Relaxed structures: ScOCl

In a sheet of ScOCl, one Cl atom in 8 was replaced by Br, Te or I. All runs used one cell of 24 atoms, in which the atoms and the in-plane lattice relaxed.

A sheet of ScOCl, relaxed in HSE06:
24
Lattice="0 -7.903 0 6.9314 3.9515 0 0 0 18.5422" pbc="T T F"
Cl 0 -5.927 6.522
Cl 0 -1.976 6.522
Cl 3.466 -1.976 6.522
Cl 3.466 1.976 6.522
Sc 1.733 -5.927 8.334
Sc 1.733 -1.976 8.334
Sc 5.199 -1.976 8.334
Sc 5.199 1.976 8.334
O 1.733 -3.952 8.967
O 5.199 -3.952 8.967
O 1.733 0 8.967
O 5.199 0 8.967
O 0 -5.927 9.576
O 0 -1.976 9.576
O 3.466 -1.976 9.576
O 3.466 1.976 9.576
Sc 0 -3.952 10.208
Sc 3.466 -3.952 10.208
Sc 0 0 10.208
Sc 3.466 0 10.208
Cl 1.733 -3.952 12.02
Cl 5.199 -3.952 12.02
Cl 1.733 0 12.02
Cl 5.199 0 12.02

A sheet of ScOCl, relaxed in PBEsol:
24
Lattice="0 -7.8828 0 6.8739 3.9414 0 0 0 18.5422" pbc="T T F"
Cl 0 -5.912 6.531
Cl 0 -1.971 6.531
Cl 3.437 -1.971 6.531
Cl 3.437 1.971 6.531
Sc 1.718 -5.912 8.337
Sc 1.718 -1.971 8.337
Sc 5.155 -1.971 8.337
Sc 5.155 1.971 8.337
O 1.718 -3.941 8.962
O 5.155 -3.941 8.962
O 1.718 0 8.962
O 5.155 0 8.962
O 0 -5.912 9.58
O 0 -1.971 9.58
O 3.437 -1.971 9.58
O 3.437 1.971 9.58
Sc 0 -3.941 10.205
Sc 3.437 -3.941 10.205
Sc 0 0 10.205
Sc 3.437 0 10.205
Cl 1.718 -3.941 12.011
Cl 5.155 -3.941 12.011
Cl 1.718 0 12.011
Cl 5.155 0 12.011

A sheet of ScOCl, relaxed in r2SCAN:
24
Lattice="0 -7.9059 0 6.9341 3.953 0 0 0 18.5422" pbc="T T F"
Cl 0 -5.929 6.518
Cl 0 -1.976 6.518
Cl 3.467 -1.976 6.518
Cl 3.467 1.976 6.518
Sc 1.734 -5.929 8.33
Sc 1.734 -1.976 8.33
Sc 5.201 -1.976 8.33
Sc 5.201 1.976 8.33
O 1.734 -3.953 8.962
O 5.201 -3.953 8.962
O 1.734 0 8.962
O 5.201 0 8.962
O 0 -5.929 9.58
O 0 -1.976 9.58
O 3.467 -1.976 9.58
O 3.467 1.976 9.58
Sc 0 -3.953 10.212
Sc 3.467 -3.953 10.212
Sc 0 0 10.212
Sc 3.467 0 10.212
Cl 1.734 -3.953 12.024
Cl 5.201 -3.953 12.024
Cl 1.734 0 12.024
Cl 5.201 0 12.024

A sheet of ScOCl, relaxed in HISS:
24
Lattice="0 -7.8852 0 6.9265 3.9426 0 0 0 18.5422" pbc="T T F"
Cl 0 -5.914 6.53
Cl 0 -1.971 6.53
Cl 3.463 -1.971 6.53
Cl 3.463 1.971 6.53
Sc 1.732 -5.914 8.335
Sc 1.732 -1.971 8.335
Sc 5.195 -1.971 8.335
Sc 5.195 1.971 8.335
O 1.732 -3.943 8.968
O 5.195 -3.943 8.968
O 1.732 0 8.968
O 5.195 0 8.968
O 0 -5.914 9.574
O 0 -1.971 9.574
O 3.463 -1.971 9.574
O 3.463 1.971 9.574
Sc 0 -3.943 10.207
Sc 3.463 -3.943 10.207
Sc 0 0 10.207
Sc 3.463 0 10.207
Cl 1.732 -3.943 12.012
Cl 5.195 -3.943 12.012
Cl 1.732 0 12.012
Cl 5.195 0 12.012

Br substituting for Cl in a sheet of ScOCl, 1 in 8, relaxed in HSE06:
24
Lattice="0 -7.9018 0 6.9513 3.9509 0 0 0 18.5422" pbc="T T F"
Cl 0.004 -5.935 6.518
Cl 0.004 -1.967 6.518
Cl 3.472 -1.967 6.518
Cl 3.472 1.967 6.518
Sc 1.738 -5.93 8.334
Sc 1.738 -1.971 8.334
Sc 5.213 -1.975 8.323
Sc 5.213 1.975 8.323
O 1.738 -3.951 8.955
O 5.211 -3.951 8.956
O 1.738 0 8.987
O 5.216 0 8.956
O 3.479 -1.975 9.564
O 6.948 -1.976 9.564
O 3.479 1.975 9.564
O 6.948 1.976 9.564
Sc 0.003 -3.951 10.195
Sc 3.473 -3.951 10.195
Sc 6.937 -3.951 10.201
Sc 3.49 0 10.201
Cl 1.738 -3.951 12.004
Cl 5.189 -3.951 12.008
Cl 5.238 0 12.008
Br 1.738 0 12.199

Br substituting for Cl in a sheet of ScOCl, 1 in 8, relaxed in PBEsol:
24
Lattice="0 -7.8808 0 6.8937 3.9404 0 0 0 18.5422" pbc="T T F"
Cl 0.004 -5.92 6.527
Cl 0.004 -1.961 6.527
Cl 3.443 -1.961 6.527
Cl 3.443 1.961 6.527
Sc 1.723 -5.915 8.337
Sc 1.723 -1.966 8.337
Sc 5.17 -1.97 8.326
Sc 5.17 1.97 8.326
O 1.723 -3.94 8.951
O 5.168 -3.94 8.952
O 1.723 0 8.984
O 5.173 0 8.952
O 3.45 -1.969 9.568
O 6.891 -1.971 9.568
O 3.45 1.97 9.568
O 6.891 1.971 9.568
Sc 0.003 -3.94 10.192
Sc 3.444 -3.94 10.192
Sc 6.879 -3.94 10.198
Sc 3.461 0 10.198
Cl 1.723 -3.94 11.996
Cl 5.147 -3.94 11.999
Cl 5.193 0 11.999
Br 1.723 0 12.186

Br substituting for Cl in a sheet of ScOCl, 1 in 8, relaxed in r2SCAN:
24
Lattice="0 -7.9046 0 6.9548 3.9523 0 0 0 18.5422" pbc="T T F"
Cl 0.004 -5.937 6.514
Cl 0.004 -1.967 6.514
Cl 3.474 -1.967 6.514
Cl 3.474 1.967 6.514
Sc 1.739 -5.933 8.33
Sc 1.739 -1.972 8.33
Sc 5.216 -1.976 8.319
Sc 5.216 1.976 8.319
O 1.739 -3.952 8.95
O 5.214 -3.952 8.951
O 1.739 0 8.983
O 5.218 0 8.951
O 3.48 -1.975 9.569
O 6.952 -1.977 9.569
O 3.48 1.975 9.569
O 6.952 1.977 9.569
Sc 0.003 -3.952 10.198
Sc 3.474 -3.952 10.198
Sc 6.94 -3.952 10.206
Sc 3.492 0 10.206
Cl 1.739 -3.952 12.007
Cl 5.19 -3.952 12.011
Cl 5.242 0 12.011
Br 1.739 0 12.201

Br substituting for Cl in a sheet of ScOCl, 1 in 8, relaxed in HISS:
24
Lattice="0 -7.8833 0 6.9463 3.9417 0 0 0 18.5422" pbc="T T F"
Cl 0.004 -5.921 6.526
Cl 0.004 -1.962 6.526
Cl 3.469 -1.962 6.526
Cl 3.469 1.962 6.526
Sc 1.737 -5.917 8.334
Sc 1.737 -1.967 8.334
Sc 5.21 -1.971 8.324
Sc 5.21 1.971 8.324
O 1.737 -3.942 8.957
O 5.208 -3.942 8.958
O 1.737 0 8.989
O 5.212 0 8.958
O 3.476 -1.97 9.562
O 6.943 -1.972 9.562
O 3.476 1.97 9.562
O 6.943 1.972 9.562
Sc 0.003 -3.942 10.194
Sc 3.47 -3.942 10.194
Sc 6.932 -3.942 10.201
Sc 3.487 0 10.201
Cl 1.737 -3.942 11.996
Cl 5.186 -3.942 11.999
Cl 5.233 0 11.999
Br 1.737 0 12.19

Te substituting for Cl in a sheet of ScOCl, 1 in 8, spin-polarized, relaxed in HSE06:
24
Lattice="0 -7.8836 0 6.9975 3.9418 0 0 0 18.5422" pbc="T T F"
Cl 0.008 -5.931 6.509
Cl 0.008 -1.952 6.509
Cl 3.491 -1.952 6.509
Cl 3.491 1.952 6.509
Sc 1.749 -5.926 8.326
Sc 1.749 -1.958 8.326
Sc 5.248 -1.971 8.303
Sc 5.248 1.971 8.303
O 1.749 -3.942 8.938
O 5.233 -3.942 8.934
O 5.263 0 8.934
O 1.749 0 9.004
O 3.502 -1.965 9.547
O 6.994 -1.977 9.547
O 3.502 1.965 9.547
O 6.994 1.977 9.547
Sc 0.002 -3.942 10.161
Sc 3.497 -3.942 10.161
Sc 6.972 -3.942 10.197
Sc 3.525 0 10.197
Cl 1.749 -3.942 11.988
Cl 5.165 -3.942 11.981
Cl 5.331 0 11.981
Te 1.749 0 12.549

Te substituting for Cl in a sheet of ScOCl, 1 in 8, spin-polarized, relaxed in PBEsol:
24
Lattice="0 -7.8573 0 6.9401 3.9287 0 0 0 18.5422" pbc="T T F"
Cl 0.008 -5.913 6.518
Cl 0.008 -1.945 6.518
Cl 3.462 -1.945 6.518
Cl 3.462 1.945 6.518
Sc 1.735 -5.905 8.329
Sc 1.735 -1.952 8.329
Sc 5.205 -1.964 8.305
Sc 5.205 1.964 8.305
O 1.735 -3.929 8.938
O 5.189 -3.929 8.931
O 5.222 0 8.931
O 1.735 0 9
O 3.474 -1.959 9.55
O 6.936 -1.97 9.55
O 3.474 1.959 9.55
O 6.936 1.97 9.55
Sc 0 -3.929 10.162
Sc 3.471 -3.929 10.162
Sc 6.915 -3.929 10.192
Sc 3.496 0 10.192
Cl 1.735 -3.929 11.987
Cl 5.128 -3.929 11.975
Cl 5.283 0 11.975
Te 1.735 0 12.522

Te substituting for Cl in a sheet of ScOCl, 1 in 8, spin-polarized, relaxed in r2SCAN:
24
Lattice="0 -7.8858 0 7.0032 3.9429 0 0 0 18.5422" pbc="T T F"
Cl 0.007 -5.934 6.506
Cl 0.007 -1.952 6.506
Cl 3.494 -1.952 6.506
Cl 3.494 1.952 6.506
Sc 1.751 -5.928 8.321
Sc 1.751 -1.958 8.321
Sc 5.252 -1.971 8.299
Sc 5.252 1.971 8.299
O 1.751 -3.943 8.932
O 5.236 -3.943 8.93
O 5.269 0 8.93
O 1.751 0 9
O 3.505 -1.965 9.551
O 7 -1.977 9.551
O 3.505 1.965 9.551
O 7 1.977 9.551
Sc 0.002 -3.943 10.164
Sc 3.5 -3.943 10.164
Sc 6.978 -3.943 10.202
Sc 3.527 0 10.202
Cl 1.751 -3.943 11.992
Cl 5.167 -3.943 11.986
Cl 5.337 0 11.986
Te 1.751 0 12.551

Te substituting for Cl in a sheet of ScOCl, 1 in 8, spin-polarized, relaxed in HISS:
24
Lattice="0 -7.8669 0 6.9917 3.9334 0 0 0 18.5422" pbc="T T F"
Cl 0.007 -5.92 6.518
Cl 0.007 -1.947 6.518
Cl 3.488 -1.947 6.518
Cl 3.488 1.947 6.518
Sc 1.748 -5.914 8.326
Sc 1.748 -1.953 8.326
Sc 5.244 -1.967 8.304
Sc 5.244 1.967 8.304
O 1.748 -3.933 8.938
O 5.23 -3.933 8.937
O 5.257 0 8.937
O 1.748 0 9.006
O 3.499 -1.961 9.545
O 6.988 -1.972 9.545
O 3.499 1.961 9.545
O 6.988 1.972 9.545
Sc 0.003 -3.933 10.16
Sc 3.493 -3.933 10.16
Sc 6.965 -3.933 10.198
Sc 3.523 0 10.198
Cl 1.748 -3.933 11.978
Cl 5.16 -3.933 11.973
Cl 5.327 0 11.973
Te 1.748 0 12.541

I substituting for Cl in a sheet of ScOCl, 1 in 8, relaxed in HSE06:
24
Lattice="0 -7.9013 0 6.9794 3.9506 0 0 0 18.5422" pbc="T T F"
Cl 0.008 -5.945 6.512
Cl 0.008 -1.956 6.512
Cl 3.481 -1.956 6.512
Cl 3.481 1.956 6.512
Sc 1.745 -5.937 8.332
Sc 1.745 -1.965 8.332
Sc 5.235 -1.975 8.308
Sc 5.235 1.975 8.308
O 1.745 -3.951 8.937
O 5.23 -3.951 8.942
O 5.239 0 8.942
O 1.745 0 9.014
O 3.496 -1.973 9.549
O 6.973 -1.978 9.549
O 3.496 1.973 9.549
O 6.973 1.978 9.549
Sc 0.008 -3.951 10.174
Sc 3.482 -3.951 10.174
Sc 6.948 -3.951 10.194
Sc 3.521 0 10.194
Cl 1.745 -3.951 11.979
Cl 5.174 -3.951 11.989
Cl 5.295 0 11.989
I 1.745 0 12.457

I substituting for Cl in a sheet of ScOCl, 1 in 8, relaxed in PBEsol:
24
Lattice="0 -7.8792 0 6.9219 3.9396 0 0 0 18.5422" pbc="T T F"
Cl 0.009 -5.931 6.521
Cl 0.009 -1.948 6.521
Cl 3.452 -1.948 6.521
Cl 3.452 1.948 6.521
Sc 1.73 -5.92 8.335
Sc 1.73 -1.959 8.335
Sc 5.191 -1.97 8.311
Sc 5.191 1.97 8.311
O 1.73 -3.94 8.933
O 5.186 -3.94 8.938
O 5.197 0 8.938
O 1.73 0 9.012
O 3.467 -1.967 9.553
O 6.916 -1.972 9.553
O 3.467 1.967 9.553
O 6.916 1.972 9.553
Sc 0.007 -3.94 10.172
Sc 3.454 -3.94 10.172
Sc 6.89 -3.94 10.19
Sc 3.493 0 10.19
Cl 1.73 -3.94 11.972
Cl 5.132 -3.94 11.982
Cl 5.251 0 11.982
I 1.73 0 12.437

I substituting for Cl in a sheet of ScOCl, 1 in 8, relaxed in r2SCAN:
24
Lattice="0 -7.9046 0 6.9841 3.9523 0 0 0 18.5422" pbc="T T F"
Cl 0.008 -5.949 6.509
Cl 0.008 -1.956 6.509
Cl 3.484 -1.956 6.509
Cl 3.484 1.956 6.509
Sc 1.746 -5.94 8.328
Sc 1.746 -1.965 8.328
Sc 5.238 -1.976 8.305
Sc 5.238 1.976 8.305
O 1.746 -3.952 8.931
O 5.233 -3.952 8.937
O 5.243 0 8.937
O 1.746 0 9.012
O 3.498 -1.973 9.554
O 6.978 -1.979 9.554
O 3.498 1.973 9.554
O 6.978 1.979 9.554
Sc 0.008 -3.952 10.176
Sc 3.484 -3.952 10.176
Sc 6.952 -3.952 10.199
Sc 3.524 0 10.199
Cl 1.746 -3.952 11.981
Cl 5.173 -3.952 11.992
Cl 5.303 0 11.992
I 1.746 0 12.462

I substituting for Cl in a sheet of ScOCl, 1 in 8, relaxed in HISS:
24
Lattice="0 -7.882 0 6.9747 3.941 0 0 0 18.5422" pbc="T T F"
Cl 0.008 -5.932 6.52
Cl 0.008 -1.95 6.52
Cl 3.479 -1.95 6.52
Cl 3.479 1.95 6.52
Sc 1.744 -5.922 8.332
Sc 1.744 -1.96 8.332
Sc 5.231 -1.971 8.309
Sc 5.231 1.971 8.309
O 1.744 -3.941 8.939
O 5.226 -3.941 8.944
O 5.236 0 8.944
O 1.744 0 9.016
O 3.493 -1.968 9.547
O 6.968 -1.973 9.547
O 3.493 1.968 9.547
O 6.968 1.973 9.547
Sc 0.008 -3.941 10.173
Sc 3.48 -3.941 10.173
Sc 6.943 -3.941 10.194
Sc 3.519 0 10.194
Cl 1.744 -3.941 11.971
Cl 5.17 -3.941 11.98
Cl 5.292 0 11.98
I 1.744 0 12.451
